Relaxed point defects in GeSi3 (R-3m)

Each is one defect in a periodic cell, named by the atoms that it adds and removes. Nearby atoms may have rearranged, and its site needn't be the most stable one. Unless it was free, the lattice is the bulk crystal's, which may come from another functional.

One interstitial Ge atom (Ge15Si42, charge +1, atomic moments summing to 0.3 μB), loosely relaxed in r2SCAN+rVV10:
57
Lattice="-9.6964 3.3589 0 -1.9393 10.0768 0 -1.9393 -1.1196 -12.6598" pbc="T T T"
Ge -7.759 2.227 -11.479
Ge -3.874 2.359 -11.511
Ge -9.799 5.519 -11.493
Ge -5.849 5.537 -11.516
Ge -11.58 8.937 -11.504
Ge -7.792 8.995 -11.512
Ge -3.841 8.98 -11.493
Si -3.86 0.139 -10.674
Si -7.861 6.656 -10.682
Si -3.814 6.655 -10.662
Si -9.667 3.338 -10.616
Si -5.843 3.34 -10.628
Si -11.63 6.742 -10.624
Si -9.689 10.095 -10.631
Ge -5.857 7.862 -9.86
Si -9.715 3.35 -8.278
Si -5.834 3.351 -8.289
Si -11.642 6.734 -8.286
Si -3.853 6.686 -8.257
Si -9.701 10.08 -8.292
Si -7.802 6.691 -8.248
Si -5.812 10.132 -8.244
Si -5.84 1.137 -7.515
Si -1.916 1.158 -7.513
Si -7.77 4.45 -7.52
Si -3.898 4.45 -7.515
Si -9.716 7.861 -7.521
Si -11.625 11.208 -7.516
Si -5.815 7.852 -7.381
Si -1.938 1.12 -5.166
Si -7.764 4.463 -5.173
Si -3.883 4.463 -5.167
Si -9.7 7.835 -5.174
Si -11.629 11.188 -5.169
Si -7.753 11.19 -5.166
Si -5.813 7.824 -5.048
Si -7.749 2.231 -4.411
Si -3.871 2.234 -4.411
Si -9.69 5.598 -4.424
Si -5.821 5.565 -4.4
Si -1.938 5.597 -4.425
Si -7.766 8.961 -4.401
Si -3.848 8.968 -4.399
Si -3.873 2.237 -2.066
Si -9.698 5.593 -2.084
Si -5.827 5.573 -2.062
Si -1.934 5.595 -2.085
Si -7.761 8.947 -2.059
Si -3.864 8.951 -2.061
Si -9.686 12.307 -2.069
Ge -5.802 3.344 -1.254
Ge -9.674 3.361 -1.28
Ge -1.92 3.366 -1.287
Ge -7.751 6.705 -1.274
Ge -3.873 6.703 -1.301
Ge -9.687 10.072 -1.283
Ge -5.8 10.07 -1.293

One interstitial Ge atom (Ge15Si42, charge -1, atomic moments summing to 0.4 μB), loosely relaxed in r2SCAN+rVV10:
57
Lattice="-9.6964 3.3589 0 -1.9393 10.0768 0 -1.9393 -1.1196 -12.6598" pbc="T T T"
Ge -7.787 2.225 -11.46
Ge -3.898 2.236 -11.482
Ge -9.8 5.552 -11.534
Ge -5.894 5.568 -11.467
Ge -7.808 8.934 -11.465
Ge -11.681 8.962 -11.477
Ge -3.896 8.948 -11.444
Si -3.901 -0.013 -10.659
Si -5.834 3.338 -10.664
Si -9.714 3.352 -10.65
Si -11.667 6.735 -10.666
Si -7.886 6.651 -10.708
Si -3.934 6.7 -10.651
Si -9.722 10.07 -10.656
Ge -6.048 7.725 -8.937
Si -9.73 3.324 -8.302
Si -5.83 3.344 -8.319
Si -7.994 6.556 -8.347
Si -3.803 6.674 -8.306
Si -11.64 6.804 -8.313
Si -9.64 10.095 -8.306
Si -5.757 10.197 -8.314
Si -5.782 1.125 -7.529
Si -1.888 1.216 -7.537
Si -7.79 4.391 -7.535
Si -3.921 4.475 -7.528
Si -9.726 7.885 -7.529
Si -11.593 11.175 -7.528
Si -4.731 8.468 -6.939
Si -1.949 1.104 -5.183
Si -7.787 4.442 -5.186
Si -3.897 4.465 -5.181
Si -9.719 7.835 -5.184
Si -11.648 11.187 -5.171
Si -7.758 11.195 -5.182
Si -5.833 7.825 -5.038
Si -7.76 2.215 -4.405
Si -3.876 2.236 -4.413
Si -9.71 5.592 -4.433
Si -5.843 5.556 -4.42
Si -1.953 5.598 -4.416
Si -7.783 8.963 -4.418
Si -3.866 8.96 -4.334
Si -3.883 2.235 -2.065
Si -9.719 5.576 -2.095
Si -5.841 5.577 -2.075
Si -1.955 5.593 -2.075
Si -7.771 8.953 -2.08
Si -9.702 12.3 -2.061
Si -3.855 8.961 -2.004
Ge -1.932 3.362 -1.27
Ge -7.782 6.703 -1.307
Ge -3.891 6.7 -1.256
Ge -9.694 10.064 -1.262
Ge -5.819 10.071 -1.256
Ge -5.815 3.345 -1.248
Ge -9.669 3.361 -1.221

One interstitial Si atom (Ge14Si43, charge +2), relaxed in r2SCAN+rVV10:
57
Lattice="-9.6964 3.3589 0 -1.9393 10.0768 0 -1.9393 -1.1196 -12.6598" pbc="T T T"
Ge -7.761 2.229 -11.485
Ge -3.879 2.342 -11.514
Ge -9.79 5.536 -11.49
Ge -5.851 5.539 -11.504
Ge -11.588 8.932 -11.503
Ge -7.798 8.987 -11.516
Ge -3.841 8.985 -11.495
Si -3.863 0.104 -10.68
Si -7.836 6.677 -10.669
Si -3.819 6.673 -10.66
Si -9.666 3.346 -10.62
Si -5.844 3.338 -10.621
Si -11.643 6.736 -10.624
Si -9.695 10.096 -10.629
Si -5.843 7.855 -9.895
Si -9.698 3.359 -8.285
Si -5.823 3.353 -8.286
Si -11.647 6.726 -8.288
Si -7.797 6.699 -8.261
Si -3.852 6.699 -8.267
Si -9.707 10.074 -8.295
Si -5.827 10.112 -8.273
Si -5.84 1.126 -7.513
Si -1.919 1.133 -7.521
Si -7.75 4.46 -7.511
Si -3.881 4.467 -7.511
Si -9.712 7.852 -7.51
Si -11.623 11.206 -7.512
Si -5.813 7.84 -7.42
Si -1.951 1.116 -5.17
Si -7.766 4.475 -5.163
Si -3.883 4.474 -5.163
Si -9.703 7.831 -5.162
Si -11.635 11.187 -5.165
Si -7.759 11.191 -5.162
Si -5.818 7.828 -5.07
Si -7.752 2.237 -4.41
Si -3.875 2.237 -4.408
Si -9.698 5.592 -4.417
Si -5.816 5.575 -4.391
Si -1.935 5.596 -4.412
Si -7.769 8.962 -4.394
Si -3.854 8.962 -4.402
Si -3.874 2.241 -2.065
Si -9.697 5.592 -2.076
Si -5.825 5.58 -2.052
Si -1.934 5.593 -2.07
Si -3.868 8.949 -2.063
Si -9.683 12.309 -2.067
Si -7.76 8.946 -2.049
Ge -5.8 3.348 -1.258
Ge -9.68 3.355 -1.283
Ge -1.92 3.36 -1.286
Ge -7.75 6.706 -1.269
Ge -3.871 6.71 -1.29
Ge -9.689 10.076 -1.279
Ge -5.797 10.072 -1.297

One interstitial Si atom (Ge14Si43, charge -2), loosely relaxed in r2SCAN+rVV10:
57
Lattice="-9.6964 3.3589 0 -1.9393 10.0768 0 -1.9393 -1.1196 -12.6598" pbc="T T T"
Ge -7.774 2.221 -11.457
Ge -3.87 2.196 -11.467
Ge -9.758 5.56 -11.51
Ge -5.866 5.559 -11.458
Ge -11.652 8.947 -11.494
Ge -7.791 8.927 -11.466
Ge -3.874 8.921 -11.444
Si -5.81 3.322 -10.662
Si -11.648 6.728 -10.663
Si -7.83 6.665 -10.675
Si -3.892 6.671 -10.654
Si -9.706 10.063 -10.658
Si -3.881 -0.073 -10.622
Si -9.702 3.35 -10.649
Si -6.057 7.766 -8.885
Si -9.737 3.338 -8.298
Si -5.827 3.346 -8.312
Si -7.931 6.616 -8.317
Si -3.88 6.719 -8.324
Si -11.649 6.806 -8.304
Si -9.651 10.11 -8.304
Si -5.791 10.133 -8.291
Si -11.621 11.176 -7.561
Si -5.796 1.122 -7.531
Si -1.922 1.205 -7.545
Si -7.794 4.415 -7.544
Si -3.933 4.506 -7.541
Si -9.727 7.894 -7.533
Si -4.742 8.461 -6.9
Si -1.954 1.104 -5.19
Si -7.795 4.44 -5.191
Si -3.908 4.473 -5.191
Si -9.738 7.835 -5.185
Si -11.663 11.185 -5.195
Si -7.762 11.193 -5.184
Si -5.855 7.838 -5.022
Si -7.769 2.215 -4.425
Si -3.884 2.244 -4.428
Si -9.717 5.592 -4.442
Si -5.859 5.562 -4.426
Si -1.972 5.601 -4.422
Si -7.807 8.965 -4.422
Si -3.875 8.961 -4.35
Si -3.882 2.24 -2.077
Si -9.714 5.581 -2.098
Si -5.841 5.575 -2.081
Si -1.96 5.59 -2.08
Si -7.772 8.954 -2.088
Si -9.707 12.297 -2.078
Si -3.857 8.96 -2.017
Ge -5.819 3.342 -1.251
Ge -1.932 3.36 -1.265
Ge -7.774 6.708 -1.295
Ge -3.891 6.701 -1.253
Ge -9.693 10.06 -1.275
Ge -5.82 10.076 -1.262
Ge -9.671 3.361 -1.225

One interstitial Si atom (Ge14Si43, charge +1, atomic moments summing to 0.3 μB), loosely relaxed in r2SCAN+rVV10:
57
Lattice="-9.6964 3.3589 0 -1.9393 10.0768 0 -1.9393 -1.1196 -12.6598" pbc="T T T"
Ge -7.76 2.226 -11.481
Ge -3.864 2.336 -11.504
Ge -9.78 5.535 -11.481
Ge -5.847 5.537 -11.511
Ge -11.612 8.953 -11.492
Ge -7.788 8.988 -11.503
Ge -3.852 8.977 -11.485
Si -3.867 0.102 -10.66
Si -7.822 6.674 -10.671
Si -9.67 3.344 -10.619
Si -5.838 3.333 -10.633
Si -11.63 6.748 -10.628
Si -3.86 6.68 -10.646
Si -9.697 10.09 -10.636
Si -5.863 7.869 -9.852
Si -5.832 3.348 -8.293
Si -9.715 3.35 -8.281
Si -11.639 6.737 -8.29
Si -7.787 6.698 -8.259
Si -3.865 6.692 -8.264
Si -9.703 10.08 -8.297
Si -5.811 10.118 -8.253
Si -5.837 1.133 -7.518
Si -1.918 1.159 -7.516
Si -7.767 4.452 -7.525
Si -3.895 4.453 -7.517
Si -9.709 7.859 -7.525
Si -11.629 11.205 -7.518
Si -5.815 7.854 -7.415
Si -1.938 1.119 -5.167
Si -7.764 4.465 -5.176
Si -3.883 4.462 -5.169
Si -9.696 7.834 -5.176
Si -11.63 11.186 -5.171
Si -7.753 11.188 -5.167
Si -5.812 7.823 -5.069
Si -7.75 2.232 -4.411
Si -3.871 2.233 -4.409
Si -9.688 5.597 -4.42
Si -5.82 5.566 -4.402
Si -1.935 5.594 -4.423
Si -7.761 8.958 -4.399
Si -3.849 8.966 -4.402
Si -3.873 2.237 -2.064
Si -9.695 5.593 -2.078
Si -5.828 5.577 -2.063
Si -1.931 5.594 -2.082
Si -7.761 8.948 -2.054
Si -3.866 8.949 -2.063
Si -9.687 12.306 -2.068
Ge -5.803 3.347 -1.257
Ge -9.676 3.358 -1.276
Ge -1.919 3.363 -1.283
Ge -7.749 6.708 -1.265
Ge -3.872 6.701 -1.299
Ge -9.688 10.074 -1.275
Ge -5.798 10.07 -1.289

One interstitial Si atom (Ge14Si43, charge -1, atomic moments summing to 0.3 μB), loosely relaxed in r2SCAN+rVV10:
57
Lattice="-9.6964 3.3589 0 -1.9393 10.0768 0 -1.9393 -1.1196 -12.6598" pbc="T T T"
Ge -7.782 2.225 -11.458
Ge -3.887 2.224 -11.478
Ge -9.777 5.565 -11.518
Ge -5.887 5.564 -11.47
Ge -7.809 8.935 -11.465
Ge -11.685 8.963 -11.475
Ge -3.889 8.949 -11.447
Si -3.9 -0.035 -10.658
Si -5.823 3.333 -10.666
Si -9.709 3.358 -10.653
Si -11.661 6.735 -10.668
Si -7.851 6.668 -10.69
Si -3.94 6.705 -10.657
Si -9.725 10.07 -10.655
Si -6.02 7.739 -8.915
Si -9.73 3.338 -8.306
Si -5.824 3.334 -8.319
Si -7.925 6.595 -8.334
Si -3.842 6.677 -8.322
Si -11.633 6.8 -8.315
Si -9.665 10.098 -8.305
Si -5.774 10.162 -8.325
Si -5.794 1.112 -7.533
Si -1.908 1.206 -7.544
Si -7.781 4.405 -7.542
Si -3.919 4.476 -7.53
Si -9.713 7.883 -7.533
Si -11.625 11.185 -7.532
Si -4.761 8.449 -6.947
Si -1.953 1.103 -5.187
Si -7.789 4.441 -5.191
Si -3.899 4.464 -5.183
Si -9.721 7.836 -5.187
Si -11.655 11.186 -5.173
Si -7.762 11.191 -5.185
Si -5.838 7.821 -5.026
Si -7.764 2.214 -4.41
Si -3.88 2.233 -4.414
Si -9.71 5.592 -4.435
Si -5.845 5.551 -4.415
Si -1.955 5.598 -4.417
Si -7.788 8.962 -4.413
Si -3.868 8.961 -4.332
Si -3.884 2.236 -2.065
Si -9.717 5.58 -2.093
Si -5.841 5.577 -2.072
Si -1.955 5.591 -2.075
Si -7.773 8.952 -2.075
Si -9.702 12.299 -2.065
Si -3.858 8.963 -2.003
Ge -1.933 3.361 -1.268
Ge -7.778 6.705 -1.296
Ge -3.891 6.7 -1.258
Ge -9.697 10.065 -1.261
Ge -5.822 10.073 -1.255
Ge -5.816 3.345 -1.247
Ge -9.668 3.362 -1.226

Ge in place of one Si atom (Ge33Si95, charge +1, atomic moments summing to 0.5 μB), relaxed in r2SCAN+rVV10:
128
Lattice="7.7571 -4.4786 -12.6598 0 8.9572 -12.6598 7.7571 4.4786 12.6598" pbc="T T T"
Ge 7.766 4.475 -24.1
Si 7.761 2.239 -20.937
Si 5.821 5.598 -20.936
Si 9.699 5.597 -20.937
Si 7.759 0.001 -17.815
Si 5.814 3.358 -17.822
Si 9.702 3.358 -17.82
Si 3.881 6.719 -17.816
Si 7.758 6.724 -17.821
Si 11.638 6.719 -17.813
Si 7.755 4.481 -17.089
Si 7.756 -2.238 -14.704
Si 5.812 1.116 -14.706
Si 9.7 1.118 -14.703
Si 3.872 4.478 -14.705
Ge 7.758 4.479 -14.7
Si 11.642 4.48 -14.704
Si 1.939 7.84 -14.704
Si 5.816 7.845 -14.703
Si 9.699 7.844 -14.706
Si 13.573 7.84 -14.704
Ge 7.749 2.207 -13.876
Ge 5.782 5.619 -13.877
Ge 9.723 5.622 -13.875
Ge 5.826 -1.124 -11.439
Ge 9.707 -1.124 -11.44
Ge 3.886 2.236 -11.436
Ge 7.766 2.23 -11.429
Ge 11.644 2.237 -11.438
Ge 1.947 5.596 -11.44
Ge 5.824 5.596 -11.429
Ge 9.71 5.597 -11.428
Ge 13.585 5.595 -11.44
Ge 3.888 8.955 -11.44
Ge 7.766 8.954 -11.437
Ge 11.645 8.954 -11.441
Si 7.761 -0.006 -10.623
Si 5.821 3.357 -10.625
Si 9.7 3.358 -10.622
Si 3.879 6.719 -10.624
Si 7.762 6.718 -10.623
Si 11.643 6.719 -10.621
Si 3.88 -0.001 -8.276
Si 7.76 -0.003 -8.277
Si 11.639 -0.002 -8.276
Si 1.94 3.359 -8.276
Si 5.818 3.358 -8.275
Si 9.7 3.358 -8.273
Si 13.579 3.358 -8.277
Si 3.879 6.719 -8.278
Si 7.759 6.72 -8.273
Si 11.641 6.719 -8.276
Si 5.82 10.078 -8.276
Si 9.7 10.078 -8.277
Si 7.758 -2.238 -7.513
Si 5.819 1.118 -7.514
Si 9.697 1.117 -7.513
Si 3.877 4.48 -7.514
Si 7.757 4.479 -7.515
Si 11.639 4.48 -7.513
Si 1.941 7.838 -7.512
Si 5.816 7.839 -7.513
Si 9.699 7.839 -7.513
Si 13.576 7.838 -7.514
Si 1.941 1.12 -5.157
Si 5.819 1.124 -5.159
Si 9.698 1.124 -5.158
Si 13.577 1.121 -5.157
Si 3.882 4.478 -5.159
Si 7.76 4.479 -5.16
Si 11.634 4.479 -5.158
Si 5.823 7.837 -5.158
Si 9.695 7.837 -5.158
Si 7.759 11.198 -5.158
Si 5.817 -1.115 -4.393
Si 9.696 -1.115 -4.395
Si 3.877 2.241 -4.391
Si 7.756 2.242 -4.392
Si 11.636 2.241 -4.391
Si 1.941 5.598 -4.393
Si 5.819 5.599 -4.393
Si 9.695 5.6 -4.391
Si 13.573 5.599 -4.395
Si 3.882 8.957 -4.394
Si 7.757 8.961 -4.391
Si 11.632 8.958 -4.395
Si 3.878 2.241 -2.043
Si 7.756 2.24 -2.043
Si 11.635 2.243 -2.043
Si 5.818 5.601 -2.044
Si 9.697 5.601 -2.042
Si 7.758 8.96 -2.043
Ge 3.872 0.007 -1.232
Ge 7.753 0.003 -1.227
Ge 11.63 0.008 -1.232
Ge 1.934 3.362 -1.232
Ge 5.812 3.364 -1.23
Ge 9.688 3.364 -1.23
Ge 13.568 3.361 -1.23
Ge 3.873 6.722 -1.228
Ge 7.752 6.723 -1.23
Ge 11.631 6.722 -1.226
Ge 5.815 10.081 -1.231
Ge 9.689 10.081 -1.231
Ge 5.826 3.355 1.221
Ge 9.706 3.356 1.221
Ge 7.766 6.715 1.22
Si 1.943 1.118 2.034
Si 5.821 1.119 2.036
Si 9.701 1.119 2.033
Si 13.578 1.118 2.035
Si 3.882 4.478 2.035
Si 7.76 4.478 2.033
Si 11.64 4.477 2.035
Si 5.821 7.837 2.034
Si 9.699 7.838 2.035
Si 7.76 11.196 2.034
Si 7.76 4.478 4.381
Si 7.759 2.24 5.147
Si 11.637 2.24 5.149
Si 5.819 5.598 5.147
Si 9.697 5.599 5.147
Si 7.757 8.959 5.15
Si 3.878 2.239 5.151
Si 5.819 3.361 8.267
Si 9.696 3.361 8.267
Si 7.757 6.719 8.267
Ge 7.751 4.482 11.429

Ge in place of one Si atom (Ge33Si95, charge +2), relaxed in r2SCAN+rVV10:
128
Lattice="7.7571 -4.4786 -12.6598 0 8.9572 -12.6598 7.7571 4.4786 12.6598" pbc="T T T"
Ge 7.77 4.474 -24.097
Si 7.764 2.236 -20.934
Si 5.823 5.596 -20.935
Si 9.704 5.596 -20.935
Si 7.758 0.001 -17.817
Si 5.816 3.358 -17.823
Si 9.7 3.359 -17.823
Si 3.879 6.719 -17.816
Si 7.759 6.723 -17.823
Si 11.638 6.72 -17.818
Si 7.752 4.484 -17.091
Si 7.757 -2.24 -14.704
Si 5.813 1.114 -14.704
Si 9.702 1.113 -14.702
Si 3.871 4.478 -14.703
Ge 7.761 4.479 -14.7
Si 11.646 4.479 -14.703
Si 1.939 7.839 -14.704
Si 5.815 7.847 -14.703
Si 9.702 7.847 -14.703
Si 13.577 7.841 -14.704
Ge 7.747 2.207 -13.875
Ge 5.777 5.622 -13.878
Ge 9.722 5.624 -13.875
Ge 5.832 -1.125 -11.439
Ge 9.714 -1.128 -11.437
Ge 3.89 2.233 -11.438
Ge 7.772 2.227 -11.428
Ge 11.65 2.234 -11.437
Ge 1.954 5.593 -11.439
Ge 5.831 5.593 -11.43
Ge 9.717 5.596 -11.428
Ge 13.593 5.591 -11.437
Ge 3.894 8.951 -11.439
Ge 7.77 8.954 -11.437
Ge 11.65 8.951 -11.439
Si 7.765 -0.006 -10.622
Si 5.822 3.356 -10.626
Si 9.703 3.358 -10.625
Si 3.882 6.719 -10.624
Si 7.763 6.72 -10.625
Si 11.648 6.719 -10.622
Si 3.886 -0.002 -8.275
Si 7.765 -0.002 -8.273
Si 11.642 -0.001 -8.274
Si 1.946 3.356 -8.276
Si 5.826 3.356 -8.274
Si 9.703 3.358 -8.274
Si 13.58 3.356 -8.274
Si 3.888 6.714 -8.274
Si 7.765 6.715 -8.274
Si 11.643 6.715 -8.274
Si 5.825 10.074 -8.275
Si 9.703 10.072 -8.274
Si 7.759 -2.237 -7.519
Si 5.821 1.12 -7.513
Si 9.699 1.121 -7.513
Si 3.882 4.478 -7.513
Si 7.76 4.479 -7.51
Si 11.638 4.479 -7.513
Si 1.944 7.836 -7.519
Si 5.822 7.838 -7.513
Si 9.7 7.837 -7.512
Si 13.577 7.838 -7.518
Si 1.94 1.121 -5.157
Si 5.82 1.121 -5.155
Si 9.698 1.12 -5.155
Si 13.575 1.121 -5.156
Si 3.879 4.481 -5.155
Si 7.759 4.48 -5.152
Si 11.639 4.481 -5.156
Si 5.818 7.839 -5.155
Si 9.699 7.839 -5.155
Si 7.758 11.197 -5.156
Si 5.814 -1.116 -4.395
Si 9.695 -1.117 -4.395
Si 3.875 2.244 -4.397
Si 7.755 2.243 -4.395
Si 11.632 2.245 -4.396
Si 1.935 5.603 -4.395
Si 5.815 5.603 -4.395
Si 9.696 5.603 -4.395
Si 13.574 5.603 -4.395
Si 3.874 8.963 -4.395
Si 7.754 8.961 -4.396
Si 11.634 8.962 -4.395
Si 3.879 2.241 -2.046
Si 7.757 2.24 -2.044
Si 11.635 2.242 -2.044
Si 5.819 5.6 -2.044
Si 9.698 5.601 -2.044
Si 7.758 8.959 -2.045
Ge 3.867 0.011 -1.231
Ge 7.75 0.006 -1.228
Ge 11.631 0.012 -1.231
Ge 1.932 3.36 -1.23
Ge 5.81 3.366 -1.233
Ge 9.686 3.367 -1.232
Ge 13.565 3.361 -1.231
Ge 3.871 6.724 -1.229
Ge 7.75 6.725 -1.232
Ge 11.629 6.724 -1.229
Ge 5.815 10.086 -1.23
Ge 9.684 10.084 -1.232
Ge 5.834 3.355 1.22
Ge 9.712 3.352 1.22
Ge 7.771 6.71 1.219
Si 1.945 1.118 2.034
Si 5.822 1.122 2.034
Si 9.703 1.119 2.034
Si 13.579 1.121 2.033
Si 3.886 4.478 2.034
Si 7.765 4.477 2.034
Si 11.641 4.478 2.033
Si 5.825 7.836 2.034
Si 9.7 7.837 2.033
Si 7.765 11.197 2.034
Si 7.764 4.476 4.385
Si 3.882 2.24 5.144
Si 7.76 2.239 5.146
Si 11.637 2.24 5.146
Si 5.821 5.599 5.146
Si 9.7 5.599 5.146
Si 7.76 8.956 5.145
Si 5.816 3.364 8.265
Si 9.693 3.363 8.264
Si 7.754 6.722 8.265
Ge 7.75 4.485 11.431
